Relaxed point defects in NiMgCdO4 (Imma)

Each is one defect in a periodic cell, named by the atoms that it adds and removes. Nearby atoms may have rearranged, and its site needn't be the most stable one. Unless it was free, the lattice is the bulk crystal's, which may come from another functional.

Ni in place of one Mg atom (Cd12Mg11Ni13O48, charge +1, atomic moments summing to 1 μB), loosely relaxed in r2SCAN:
84
Lattice="9.0019 -2.9563 -4.367 9.0019 2.9563 4.367 0 -5.9127 8.734" pbc="T T T"
O 8.98 -3.138 -2.516
Cd 8.985 -1.479 -1.247
O 7.219 -4.436 -0.088
O 10.769 -4.435 -0.064
Ni 6.002 -2.957 -0.002
Ni 11.972 -2.951 0.005
O 7.226 -1.48 0.042
Ni 11.964 -0.005 0.005
O 4.785 -1.478 0.085
O 10.743 -1.48 0.064
O 13.191 -1.475 0.104
Cd 8.98 -4.434 1.193
O 6.056 -2.793 1.869
O 11.872 -2.732 1.898
O 6.054 -0.16 1.871
O 11.871 -0.22 1.898
Mg 7.54 -1.477 2.15
Mg 1.501 -1.478 2.182
Mg 4.535 -1.474 2.207
Ni 10.502 -1.478 2.182
Mg 13.465 -1.479 2.215
Mg 16.47 -1.483 2.157
O 9.01 -6.069 2.489
O 3.023 -2.774 2.513
O 14.951 -2.797 2.493
O 9.134 -2.737 2.466
O 3.015 -0.157 2.522
O 9.133 -0.224 2.467
O 14.949 -0.163 2.495
Cd 5.971 -4.442 3.161
Cd 12.021 -4.433 3.161
Cd 5.937 1.484 3.171
Cd 12.025 1.478 3.171
O 7.786 -7.392 4.288
O 10.219 -7.391 4.306
O 7.815 -1.482 4.261
O 10.261 -1.475 4.301
O 13.778 -1.476 4.323
Ni 9.004 -5.905 4.353
O 4.218 -4.434 4.444
O 7.804 -4.407 4.383
O 10.241 -4.438 4.427
O 13.778 -4.436 4.439
Ni 9.042 -2.952 4.359
Ni 14.995 -2.958 4.365
Ni 2.999 -2.949 4.378
O 4.209 -1.453 4.354
Ni 9.031 -0.005 4.36
O 7.793 1.454 4.377
O 10.237 1.476 4.429
Ni 9.006 2.947 4.353
Cd 6.033 -7.384 5.57
Cd 11.999 -7.392 5.569
Cd 6.066 -1.485 5.56
Cd 12.02 -1.478 5.611
O 2.994 -5.757 6.242
O 15.011 -5.75 6.233
O 8.994 -5.735 6.217
O 2.993 -3.115 6.24
O 9.002 -3.11 6.208
O 15.013 -3.124 6.229
O 8.988 0.157 6.209
Mg 1.501 -4.435 6.55
Mg 7.493 -4.429 6.532
Mg 10.502 -4.434 6.55
Mg 16.512 -4.437 6.542
Mg 4.493 -4.433 6.557
Mg 13.512 -4.44 6.566
O 12.003 -5.759 6.891
O 5.992 -5.745 6.869
O 5.994 -3.119 6.865
O 12.011 -3.134 6.881
Cd 9.007 -1.477 7.529
Ni 6.009 -5.911 8.733
O 13.201 -4.462 8.715
O 4.784 -4.436 8.681
O 7.227 -4.434 8.659
O 10.764 -4.431 8.672
Ni 6.002 -2.957 8.733
Ni 12 -2.962 8.745
O 7.219 -1.477 8.784
O 10.785 -1.477 8.793
Cd 8.984 -4.436 9.938
O 9.011 -2.798 11.226

Mg in place of one Ni atom (Cd26Mg27Ni25O104, charge -2), relaxed in r2SCAN:
182
Lattice="9.0019 -8.869 -4.367 12.0025 5.9127 0 3.0006 2.9563 13.1009" pbc="T T T"
Cd 18.059 -1.467 -3.167
O 9.001 -5.728 -2.506
O 14.995 -3.128 -2.502
Mg 4.501 -4.434 -2.184
Mg 7.503 -4.427 -2.187
Mg 10.501 -4.435 -2.185
Mg 13.504 -4.446 -2.182
Mg 16.505 -4.432 -2.195
O 6.002 -3.118 -1.868
O 12.007 -3.132 -1.86
O 17.99 -3.12 -1.871
O 11.999 0.137 -1.875
O 17.995 0.168 -1.854
O 12.01 -5.759 -1.848
Cd 9.005 -7.395 -1.225
Cd 9.009 -1.453 -1.198
Cd 15.008 -1.484 -1.212
O 7.22 -4.431 -0.066
O 10.783 -4.448 -0.06
O 13.234 -4.442 -0.063
O 16.766 -4.431 -0.063
O 10.768 1.397 -0.077
O 13.237 1.399 -0.078
O 7.23 1.484 -0.062
O 16.772 1.493 -0.061
Ni 12.01 -5.918 0.012
Ni 12.007 -2.978 0.008
Ni 17.996 -2.953 -0.004
Ni 5.998 -2.949 -0.005
O 4.779 -1.469 0.046
Mg 0 0.001 0
Ni 6.002 0.006 -0.002
Ni 12.005 -0.037 -0.007
Ni 17.996 0.009 0.003
O 4.78 1.475 -0.049
Ni 12.002 2.883 0.03
Ni 6.001 2.957 0
O 10.79 -7.387 0.067
O 7.225 -1.474 0.059
O 10.778 -1.515 0.071
O 13.235 -1.514 0.067
O 16.776 -1.471 0.067
O 19.214 -1.466 0.055
O 10.699 4.231 0.136
O 13.305 4.231 0.135
Cd 9.001 -4.438 1.196
Cd 14.996 -4.441 1.216
Cd 2.946 1.482 1.197
Cd 9.026 1.498 1.202
Cd 14.976 1.498 1.202
O 12.006 -6.079 1.885
O 5.998 -2.783 1.86
O 12.007 -2.815 1.88
O 18.002 -2.785 1.863
O 6.001 -0.163 1.862
O 12.005 -0.196 1.866
O 18.008 -0.159 1.871
O 12.002 3.034 1.898
O 6.007 3.121 1.864
O 12.004 5.671 2.018
Mg 4.498 -1.474 2.174
Mg 7.499 -1.469 2.171
Mg 10.497 -1.493 2.176
Mg 13.515 -1.49 2.176
Mg 16.509 -1.465 2.18
Mg 19.504 -1.475 2.172
Mg 10.515 4.4 2.193
Mg 13.491 4.398 2.194
O 9 -6.077 2.494
O 8.986 -2.79 2.48
O 15.023 -2.786 2.487
O 3.013 -0.165 2.502
O 9.001 -0.156 2.494
O 15.008 -0.152 2.499
O 8.98 3.112 2.528
O 15.027 3.111 2.531
Cd 12.003 -4.448 3.197
Cd 12.002 1.414 3.199
Cd 5.992 1.478 3.155
Cd 17.989 1.489 3.151
Ni 8.981 -2.956 4.349
O 4.239 -1.476 4.308
O 7.764 -1.472 4.283
O 10.212 -1.477 4.288
O 13.795 -1.475 4.292
O 16.244 -1.468 4.293
O 19.774 -1.476 4.29
O 10.194 4.421 4.317
O 13.809 4.42 4.32
O 10.196 -4.42 4.414
O 13.811 -4.421 4.417
Ni 15.026 -2.955 4.354
Ni 3.008 -0.001 4.371
Ni 8.99 -0.001 4.364
Ni 15.015 0.001 4.37
Ni 20.997 0.001 4.363
O 4.231 1.477 4.444
O 7.761 1.469 4.44
O 10.21 1.476 4.442
O 13.792 1.477 4.446
O 19.766 1.477 4.425
Ni 8.979 2.955 4.379
Ni 15.024 2.956 4.384
O 16.241 1.472 4.45
Cd 12.002 -1.413 5.534
Cd 12.001 4.448 5.537
Cd 6.016 -1.489 5.582
Cd 18.013 -1.478 5.579
O 8.978 -3.11 6.202
O 15.025 -3.112 6.206
O 8.997 0.152 6.234
O 15.004 0.156 6.24
O 20.992 0.165 6.231
O 8.982 2.787 6.246
O 15.005 6.077 6.24
O 15.019 2.79 6.254
Mg 10.514 -4.398 6.54
Mg 13.49 -4.4 6.54
Mg 1.5 1.478 6.55
Mg 4.501 1.475 6.562
Mg 7.496 1.465 6.553
Mg 10.49 1.49 6.557
Mg 13.508 1.493 6.558
Mg 16.506 1.469 6.562
Mg 19.507 1.474 6.56
O 12.001 -5.67 6.715
O 12.002 -3.034 6.835
O 11.999 6.079 6.849
O 17.998 -3.121 6.869
O 5.997 0.159 6.863
O 12 0.197 6.868
O 18.004 0.163 6.872
O 6.003 2.785 6.871
O 11.998 2.815 6.854
O 18.007 2.783 6.873
Cd 9.029 -1.498 7.532
Cd 14.979 -1.498 7.531
Cd 21.059 -1.481 7.537
Cd 9.009 4.441 7.517
Cd 15.004 4.438 7.538
O 10.699 -4.231 8.599
O 13.306 -4.231 8.598
Ni 12.003 -2.883 8.704
Ni 6.009 -0.009 8.73
Ni 12 0.037 8.741
Ni 18.003 -0.006 8.736
O 4.791 1.466 8.679
O 7.229 1.471 8.667
O 10.769 1.515 8.667
O 13.227 1.515 8.663
O 16.781 1.474 8.675
O 19.226 1.47 8.687
Ni 18.007 2.949 8.738
Ni 6.009 2.953 8.738
Ni 11.998 2.978 8.726
Ni 11.995 5.918 8.722
O 13.215 7.387 8.667
O 7.233 -1.492 8.794
O 16.775 -1.484 8.796
O 19.225 -1.475 8.782
O 10.768 -1.399 8.812
O 13.237 -1.397 8.811
O 7.239 4.431 8.797
O 10.771 4.443 8.797
O 13.222 4.449 8.794
O 16.785 4.431 8.8
Cd 8.997 1.484 9.946
Cd 14.995 1.454 9.932
Cd 15 7.395 9.958
O 6.01 -0.168 10.587
O 12.006 -0.137 10.609
O 6.015 3.121 10.604
O 11.998 3.132 10.593
O 18.003 3.118 10.602
O 11.995 5.759 10.582
Mg 7.5 4.433 10.928
Mg 10.502 4.446 10.916
Mg 13.504 4.435 10.918
Mg 16.501 4.427 10.921
O 9.01 3.129 11.235
O 15.004 5.728 11.239
Cd 5.946 1.467 11.901
